Relaxed crystal structures

ZrMnPt6 (P4/mmm), relaxed in r2SCAN:
{"group": "P4/mmm", "cell": {"a": 3.977, "c": 7.909}, "sites": [["Zr", "1a", 0, 0, 0], ["Mn", "1b", 0, 0, 0.5], ["Pt", "1c", 0.5, 0.5, 0], ["Pt", "1d", 0.5, 0.5, 0.5], ["Pt", "4i", 0, 0.5, 0.2539]]}

ZrMnPt6 (Fm-3m), relaxed in r2SCAN:
{"group": "Fm-3m", "cell": {"a": 7.948}, "sites": [["Zr", "4a", 0, 0, 0], ["Mn", "4b", 0.5, 0.5, 0.5], ["Pt", "24d", 0, 0.25, 0.25]]}

Ta4MoFe (P4/mmm), relaxed in r2SCAN:
{"group": "P4/mmm", "cell": {"a": 3.176, "c": 9.739}, "sites": [["Ta", "2g", 0, 0, 0.347], ["Ta", "2h", 0.5, 0.5, 0.1638], ["Mo", "1a", 0, 0, 0], ["Fe", "1d", 0.5, 0.5, 0.5]]}

Ta4MoFe (P-3m1), relaxed in r2SCAN:
{"group": "P-3m1", "cell": {"a": 4.475, "c": 5.72}, "sites": [["Fe", "1a", 0, 0, 0], ["Mo", "1b", 0, 0, 0.5], ["Ta", "2d", "1/3", "2/3", 0.15], ["Ta", "2d", "1/3", "2/3", 0.6565]]}

Mn5Al (C2/m), relaxed in r2SCAN:
{"group": "C2/m", "cell": {"a": 9.185, "b": 4.334, "c": 5.322, "beta": 125.33}, "sites": [["Al", "2a", 0, 0, 0], ["Mn", "4i", -0.1704, 0.5, 0.0422], ["Mn", "2c", 0, 0, 0.5], ["Mn", "4i", 0.1636, 0.5, 0.449]]}
